Relaxed structures: amorphous B45Al32P23 oxide

A learned potential made each cell by melting and quenching, and DFT then relaxed it at 0 K.

A cell of the glass, with its volume free (Al12B16O62P8), relaxed in r2SCAN+rVV10:
98
Lattice="10.8591 0 0 0 10.8591 0 0 0 10.8591" pbc="T T T"
O 3.596 5.484 0.167
O 8.902 1.818 0.336
O 6.256 6.527 0.375
Al 4.563 6.949 0.436
O 4.6 10.382 0.409
P 0.236 7.09 0.542
O 2.27 10.825 0.583
B 0.96 0.343 0.762
O 4.461 3.494 0.76
B 3.527 0.185 0.981
B 7.8 1.191 1
O 7.672 8.367 1.005
B 3.532 4.504 1.147
B 7.255 7.058 1.075
O 10.369 8.301 1.07
O 7.833 10.678 1.102
O 6.786 1.932 1.362
O 0.668 6.106 1.568
O 0.149 0.018 1.749
O 3.898 1.131 1.89
Al 5.58 2.92 2.01
O 7.997 6.271 1.982
O 4.238 7.567 2.016
O 2.77 4.349 2.194
O 6.392 4.402 2.428
Al 10.638 9.348 2.467
Al 7.478 9.536 2.553
Al 1.541 5.316 2.942
P 7.452 5.269 3.037
B 5.004 7.855 3.096
O 6.152 8.529 3.108
B 3.969 1.246 3.253
O 1.121 8.73 3.316
O 8.688 4.39 3.394
O 9.111 9.324 3.354
O 0.223 4.303 3.478
O 6.984 0.093 3.587
O 4.742 2.426 3.551
B 9.958 4.942 3.711
O 3.494 0.413 4.138
O 2.352 6.254 4.107
O 6.952 6.056 4.22
O 9.942 6.257 4.194
O 4.528 7.299 4.36
B 3.052 7.278 4.573
B 1.278 8.866 4.664
B 4.789 3.068 4.938
O 5.205 4.31 4.937
P 7.035 0.305 5.087
Al 9.431 9.298 5.141
O 2.487 8.367 5.188
O 7.256 1.823 5.331
Al 5.486 5.976 5.345
B 9.295 6.576 5.349
O 0.285 9.421 5.424
O 8.238 10.451 5.734
Al 4.107 0.568 5.776
O 8.957 7.763 5.801
O 5.742 10.719 5.77
O 4.406 2.283 5.941
O 9.016 5.421 6.149
O 4.046 6.152 6.424
O 9.781 2.254 6.65
Al 8.067 2.32 6.782
O 6.661 6.165 6.802
O 2.963 0.01 6.9
O 2.541 4.283 7.24
P 7.866 5.369 7.171
O 7.581 3.909 7.414
P 3.45 5.5 7.63
B 10.565 2.321 7.72
O 1.013 2.589 7.746
B 2.967 10.154 8.008
O 7.203 1.406 8.072
B 2.093 3.306 8.169
O 10.663 7.298 8.249
O 2.522 6.483 8.304
O 8.536 5.888 8.531
O 2.013 9.341 8.461
O 4.557 5.012 8.57
B 6.276 1.967 8.718
Al 1.483 7.766 8.742
O 4.185 10.342 8.797
O 9.837 2.152 8.968
P 9.45 7.029 9.104
O 5.413 2.536 9.409
O 2.694 3.15 9.354
O 8.591 8.203 9.383
O 6.379 9.739 9.733
Al 4.23 3.824 9.838
O 9.249 10.658 9.773
P 4.889 9.612 9.938
P 9.81 1.157 10.127
O 4.366 8.195 10.059
O 0.438 1.085 10.542
O 9.973 6.364 10.455
O 1.35 7.517 10.481
Al 7.987 9.512 10.484

A cell of the glass, with its volume free (Al11B16O63P9), relaxed in r2SCAN+rVV10:
99
Lattice="10.6863 0 0 0 10.6863 0 0 0 10.6863" pbc="T T T"
O 5.479 5.309 0.146
O 8.066 3.943 0.16
O 1.692 9.442 0.24
O 3.816 7.931 0.275
P 8.261 2.46 0.404
Al 2.501 4.144 0.369
B 0.947 10.505 0.4
O 1.017 3.156 0.501
Al 6.188 0.249 0.772
B 9.234 7.501 0.815
O 4.604 1.091 0.854
O 7.873 7.483 0.922
O 0.026 0.14 1.358
O 7.759 10.366 1.455
O 3.52 4.798 1.613
P 5.017 5.192 1.619
P 4.44 8.115 1.614
O 5.655 9.081 1.602
O 8.635 2.049 1.811
O 10.082 7.749 1.798
Al 7.365 8.7 2.025
O 5.012 6.747 2.116
B 8.178 0.726 2.447
O 5.853 4.376 2.492
O 3.47 8.696 2.621
B 10.363 10.43 2.629
O 6.898 1.02 3.084
O 9.234 0.207 3.222
O 0.847 5.903 3.293
Al 0.123 7.612 3.417
O 0.464 9.577 3.352
O 7.542 8.333 3.66
O 2.658 3.302 3.968
B 1.892 6.382 3.998
B 3.885 9.152 3.954
B 6.679 1.52 4.317
O 1.75 7.71 4.323
B 3.426 4.402 4.434
O 3.063 5.673 4.395
O 4.979 8.618 4.462
O 3.182 10.152 4.457
O 1.264 1.217 4.656
O 9.589 7.73 4.741
B 8.332 8.135 4.734
Al 1.501 10.064 4.674
O 5.439 1.732 4.764
O 5.968 5.967 4.846
O 7.819 1.771 5.107
P 2.104 2.375 5.107
O 4.601 3.992 5.146
B 5.818 4.808 5.435
Al 5.887 7.575 5.429
B 4.687 2.421 5.699
O 3.354 1.904 5.875
O 7.494 8.307 5.944
O 1.387 3.347 6.021
O 0.936 9.424 6.237
O 6.704 4.274 6.319
P 8.384 1.585 6.523
O 9.775 2.147 6.554
O 3 8.102 6.638
O 0.909 6.83 6.727
O 8.423 0.115 6.888
O 5.187 2.603 7.029
P 1.496 8.261 7.02
O 5.219 7.396 7.069
Al 0.11 3.405 7.163
B 10.416 6.278 7.213
B 6.472 3.321 7.334
O 10.175 4.986 7.287
Al 7.398 9.453 7.293
B 3.957 7.468 7.425
O 7.543 2.36 7.547
O 5.81 10.275 7.516
O 9.522 7.22 7.698
O 3.503 4.658 8.044
Al 4.403 3.262 8.519
O 1.335 8.503 8.507
O 3.421 6.973 8.642
O 0.704 2.872 8.729
O 6.107 3.848 8.688
O 7.906 8.629 8.759
O 3.736 9.638 8.8
P 5.029 10.398 8.813
B 3.045 5.628 8.872
P 8.654 7.325 8.968
O 4.557 1.246 9.096
O 7.731 6.135 9.078
Al 2.644 8.552 9.746
Al 6.883 4.869 9.904
O 2.241 5.422 9.933
O 5.933 10.041 9.953
O 1.073 0.882 10.104
P 0.43 2.281 10.086
O 9.676 7.368 10.135
O 9.56 2.101 10.193
O 3.645 2.948 10.21
B 4.234 1.705 10.447
O 7.077 1.662 10.608

A cell of the glass, with its volume free (Al12B16O62P8), relaxed in r2SCAN+rVV10:
98
Lattice="10.8154 0 0 0 10.8154 0 0 0 10.8154" pbc="T T T"
B 2.831 0.779 0.076
O 4.253 0.897 0.074
O 8.365 3.926 0.128
Al 8.084 10.615 0.133
B 7.653 2.729 0.322
Al 10.167 8.382 0.567
O 10.79 6.643 0.652
O 3.524 3.418 0.792
B 3.371 4.755 0.812
O 4.383 5.635 0.817
Al 4.915 2.435 0.955
O 2.048 5.27 0.956
B 7.818 6.963 1.01
O 2.204 1.033 1.236
O 8.584 8.047 1.228
O 7.832 2.378 1.834
O 8.733 10.731 1.786
O 6.872 6.595 1.886
Al 5.469 5.699 2.135
O 10.644 9.24 2.207
O 4.988 1.416 2.415
O 5.989 3.961 2.443
B 2.052 0.647 2.527
B 1.169 9.085 2.843
O 2.028 10.108 2.784
P 7.199 3.185 2.937
P 9.505 10.114 2.919
O 1.347 7.952 3.472
O 1.907 1.523 3.568
O 10.196 2.884 3.649
O 4.522 6.066 3.566
O 8.163 4.139 3.655
O 10.332 0.228 3.764
P 5.496 1.095 3.791
O 8.638 9.257 3.814
B 9.556 3.986 3.904
O 6.085 10.522 3.876
O 6.693 2.165 4.048
O 3.507 3.884 4.211
O 10.163 5.101 4.456
Al 0.167 1.665 4.596
P 3.831 5.305 4.687
O 4.433 1.304 4.834
Al 7.283 9.663 4.836
Al 2.989 2.362 4.884
O 2.51 5.969 5.079
Al 1.544 7.393 5.071
O 1.4 2.259 5.742
O 10.809 7.014 5.804
O 7.746 0.176 5.893
O 4.734 5.285 5.904
P 10.082 5.681 5.895
O 6.939 8.373 5.924
O 9.82 1.542 6.044
O 2.368 8.656 6.003
O 8.614 5.791 6.247
P 8.926 0.575 6.762
O 3.342 2.657 6.866
O 10.78 4.748 6.869
O 4.497 9.643 6.877
B 1.917 2.064 7.065
B 7.2 8.5 7.225
P 3.277 8.719 7.2
O 9.694 10.148 7.224
O 1.907 0.687 7.419
Al 4.651 5.807 7.591
O 3.775 7.386 7.662
B 2.915 3.624 7.809
Al 7.922 6.061 7.849
O 8.273 7.854 7.878
B 5.376 10 7.919
O 8.272 1.167 8.061
O 1.602 3.127 8.082
O 6.257 6.003 8.077
O 6.573 9.41 8.059
O 3.524 4.673 8.308
O 2.573 9.439 8.404
B 2.239 0.007 8.518
Al 10.728 4.019 8.488
Al 9.58 8.931 8.479
O 0.209 7.998 8.586
O 4.912 0.066 8.836
O 10.015 2.512 8.909
O 8.919 4.993 8.863
B 8.955 1.791 9.131
B 1.063 8.09 9.647
O 2.171 0.526 9.76
O 0.588 4.835 9.854
O 1.903 6.951 9.896
O 9.189 9.553 10.079
B 5.282 0.202 10.16
B 8.426 5.036 10.188
O 8.41 1.521 10.402
O 8.054 6.277 10.604
O 0.886 8.954 10.667
O 6.31 2.652 10.803
P 1.109 5.918 10.756
O 6.354 10.544 10.77

A cell of the glass, with its volume free (Al11B17O62P8), relaxed in r2SCAN+rVV10:
98
Lattice="10.6111 0 0 0 10.6111 0 0 0 10.6111" pbc="T T T"
O 8.021 9.138 0.005
P 1.769 0.412 0.137
O 10.086 8.031 0.072
B 1.18 5.776 0.231
B 3.409 6.507 0.189
B 6.876 9.787 0.222
Al 4.701 0.192 0.509
B 0.38 8.872 0.595
P 8.611 3.374 0.794
O 4.691 3.744 0.904
B 8.239 6.149 0.941
O 6.612 0.25 1.05
O 8.12 4.79 1.245
O 7.601 2.4 1.356
O 9.97 3.103 1.438
O 0.583 5.942 1.433
O 3.513 5.876 1.467
O 1.552 0.896 1.575
O 1.143 8.626 1.68
Al 0.69 4.232 1.828
O 2.389 3.658 1.854
P 3.718 4.405 1.891
O 8.344 7.111 1.884
B 7.026 1.277 2.108
O 9.674 10.214 2.139
O 4.248 10.547 2.237
Al 0.349 0.599 2.763
O 5.802 1.735 2.81
B 8.606 10.15 2.948
B 1.245 8.449 3.039
O 7.809 0.62 3.106
O 4.291 4.416 3.275
P 4.871 0.65 3.432
Al 9.021 7.363 3.436
O 2.649 8.091 3.388
O 0.417 4.258 3.588
O 1.032 9.827 3.749
O 0.234 7.545 3.757
O 8.318 9.043 3.795
O 10.492 1.843 3.88
O 8.586 5.898 4.154
O 3.78 1.313 4.291
O 5.635 10.293 4.319
P 10.223 3.264 4.391
O 8.703 3.53 4.367
B 7.939 4.771 4.415
O 6.648 4.684 4.738
Al 5.001 5.08 4.724
O 4.397 6.805 4.687
P 3.135 7.596 4.751
Al 7.154 9.829 5.096
B 0.918 9.892 5.129
B 0.577 7.317 5.2
O 1.949 6.859 5.364
O 3.301 8.876 5.673
O 1.325 0.366 5.757
Al 2.873 1.181 5.782
O 0.404 8.759 5.791
O 0.039 3.363 5.856
O 10.392 6.378 5.884
O 8.181 0.266 5.957
O 4.197 4.442 6.101
O 6.55 8.591 6.137
O 2.432 2.758 6.374
B 2.986 4.101 6.449
O 8.184 7.01 6.591
B 1.094 3.535 6.807
O 1.873 4.758 6.898
O 3.666 0.221 7.04
B 7.062 7.763 7.049
B 8.854 0.702 7.063
P 9.499 6.457 7.146
P 3.256 9.382 7.226
O 8.708 1.991 7.49
Al 0.14 9.117 7.611
O 9.314 5.081 7.732
O 9.694 10.426 7.738
O 1.888 9.209 7.841
O 4.231 8.559 7.965
O 0.585 3.151 8.081
O 10.136 7.505 8.061
Al 9.391 3.345 8.251
O 6.666 7.537 8.303
Al 5.309 8.027 9.206
Al 1.771 3.27 9.406
O 3.469 3.556 9.463
O 1.56 1.59 9.844
O 8.731 3.337 9.899
O 5.66 9.462 10.23
O 4.77 1.723 10.325
O 2.145 6.593 10.271
O 8.229 6.672 10.29
O 4.525 6.951 10.259
B 4.308 2.964 10.352
O 0.969 4.484 10.363
O 0.652 9.984 10.395
O 3.079 10.307 10.542
B 8.737 7.961 10.554

A cell of the glass, with its volume free (Al12B16O62P8), relaxed in r2SCAN+rVV10:
98
Lattice="10.9522 0 0 0 10.9522 0 0 0 10.9522" pbc="T T T"
Al 2.108 1.559 0.085
O 0.796 6.492 0.106
O 4.394 10.193 0.133
O 0.761 0.401 0.262
Al 6.964 2.421 0.662
O 9.511 9.982 0.745
P 8.122 10.621 0.748
O 5.562 1.36 0.751
P 1.843 7.36 0.768
O 8.207 1.179 1.025
O 5.421 7.934 1.121
P 4.523 0.337 1.19
O 3.175 1.043 1.349
Al 0.201 10.01 1.323
O 1.16 8.6 1.376
O 9.228 5.924 1.452
O 6.673 3.784 1.653
O 7.353 9.906 1.847
O 2.532 6.594 1.904
O 5.54 5.837 2.174
B 5.627 7.205 2.208
B 6.557 4.93 2.308
O 4.871 10.695 2.546
O 1.042 4.335 2.705
O 9.536 3.938 2.924
P 9.068 5.538 2.905
O 0.146 10.619 2.955
O 0.185 2.083 3.162
Al 2.383 5.432 3.177
O 7.56 5.38 3.203
Al 6.206 9.759 3.162
O 5.944 7.937 3.423
P 10.94 3.625 3.493
P 10.538 0.775 3.791
O 9.026 0.879 3.799
O 3.586 4.374 3.796
O 9.809 6.288 3.911
O 1.589 6.111 4.646
O 6.982 10.811 4.561
O 3.543 7.339 4.681
O 5.064 9.719 4.943
B 3.462 3.718 4.977
O 0.025 3.777 4.986
B 8.216 0.606 5.051
O 4.309 2.602 5.129
Al 5.067 7.978 5.06
O 0.114 0.637 5.231
B 2.345 7.118 5.248
B 5.791 10.788 5.327
O 7.833 1.831 5.646
Al 1.078 4.863 5.922
O 8.974 10.66 5.906
O 2.59 4.026 5.974
O 5.385 0.792 6.176
B 4.495 1.833 6.196
B 10.282 10.818 6.161
O 1.872 7.751 6.36
O 5.673 7.58 6.665
B 7.458 2.124 6.911
O 0.399 5.973 7.042
B 0.806 7.245 7.126
O 0.019 10.323 7.184
O 6.784 3.211 7.308
O 3.781 2.013 7.38
O 6.493 9.722 7.596
P 6.204 8.255 7.939
O 7.871 1.21 7.98
O 0.231 8.098 8.024
O 9.887 3.236 8.147
B 0.147 9.424 8.205
O 7.564 7.727 8.35
O 8.029 5.432 8.564
Al 6.82 0.021 8.764
P 4.076 1.639 8.847
O 1.071 4.06 8.806
Al 6.895 4.191 8.768
O 5.234 0.698 8.945
B 10.661 3.919 9.035
B 8.288 6.667 8.98
Al 8.908 2.199 9.114
O 5.212 8.2 9.1
O 5.446 5.014 9.287
O 2.809 1.084 9.461
B 4.319 4.36 9.511
O 0.265 9.907 9.479
O 4.475 2.924 9.584
O 9.996 1.029 9.699
O 3.086 4.861 9.686
B 1.959 4.056 9.846
O 9.164 7.051 9.912
B 10.909 0.163 10.033
O 7.507 2.933 9.988
O 10.144 4.342 10.226
O 7.471 10.428 10.309
O 2.902 7.812 10.727
Al 4.523 8.476 10.705
O 1.836 3.233 10.915
Al 10.081 5.943 10.865

A cell of the glass, with its volume free (Al11B16O63P9), relaxed in r2SCAN+rVV10:
99
Lattice="11.0315 0 0 0 11.0315 0 0 0 11.0315" pbc="T T T"
B 0.941 5.903 0.243
Al 3.852 1.194 0.29
Al 6.768 10.158 0.285
B 6.491 1.522 0.434
Al 9.349 4.969 0.389
O 5.55 8.841 0.411
O 5.517 0.521 0.542
O 6.188 2.829 0.598
O 4.143 6.8 0.75
O 9.085 3.363 1.088
O 0.757 6.712 1.425
P 5.265 7.713 1.364
O 6.475 6.813 1.608
O 2.895 1.309 1.7
O 7.595 10.041 1.784
O 9.422 6.073 1.987
P 9.367 2.825 2.466
O 10.807 2.385 2.597
P 10.927 6.229 2.619
O 8.496 1.517 2.679
Al 7.834 6.746 2.715
O 4.747 8.255 2.7
B 8.084 9.548 2.912
B 3.058 1.256 3.03
O 0.325 4.849 3.037
O 8.36 8.282 3.197
O 8.891 3.79 3.54
O 4.164 1.03 3.71
Al 0.901 3.198 3.743
O 11.013 7.262 3.703
O 1.82 1.52 3.806
O 3.599 6.119 3.966
O 8.378 10.45 4.001
P 8.151 0.918 4.123
O 2.432 3.938 4.208
O 7.221 5.964 4.158
Al 4.293 7.7 4.299
O 6.753 1.327 4.408
O 1.964 10.316 4.454
B 1.308 0.452 4.558
P 2.838 5.222 4.926
Al 5.146 1.181 5.107
O 9.082 1.479 5.164
O 10.888 3.025 5.223
Al 9.408 4.063 5.225
O 3.104 8.473 5.228
B 1.98 9.179 5.248
O 5.697 7.555 5.342
O 0.259 0.616 5.364
O 9.866 5.724 5.52
P 6.877 6.628 5.511
Al 0.223 6.977 5.516
O 1.65 5.924 5.558
B 10.466 1.692 5.725
O 4.747 2.569 6.049
O 3.841 4.785 6.026
O 0.861 8.733 5.952
O 8.101 7.368 6.055
O 5.229 10.771 6.081
O 8.13 3.713 6.339
B 3.88 3.454 6.487
O 6.55 5.489 6.52
B 9.207 6.536 6.692
B 7.771 4.84 6.957
O 10.315 7.352 7.023
O 10.297 1.779 7.172
B 5.718 10.324 7.209
O 2.848 3.201 7.391
O 6.896 9.615 7.35
Al 10.944 8.957 7.626
O 3.161 0.875 7.728
O 8.641 5.642 7.652
B 2.448 2.057 7.939
O 9.263 9.455 8.049
O 0.436 10.737 8.037
O 2.847 9.483 8.222
O 7.902 0.551 8.344
P 0.001 1.109 8.346
P 7.948 10.049 8.432
O 5.068 10.548 8.473
O 1.271 1.989 8.64
P 3.554 10.75 8.677
O 0.955 8.241 8.898
B 2.221 8.503 9.088
O 7.919 3.315 9.4
O 10.168 1.311 9.579
Al 8.444 1.702 9.566
O 7.517 9.589 9.816
O 5.83 4.361 9.9
B 7.248 4.365 9.971
O 3.114 8.026 10.022
O 3.232 0.055 10.107
O 4.129 2.688 10.442
B 5.293 3.346 10.626
O 7.906 5.36 10.614
O 2.181 5.97 10.741
B 3.132 6.944 10.842
O 10.961 5.151 10.856
O 7.658 0.992 11.006
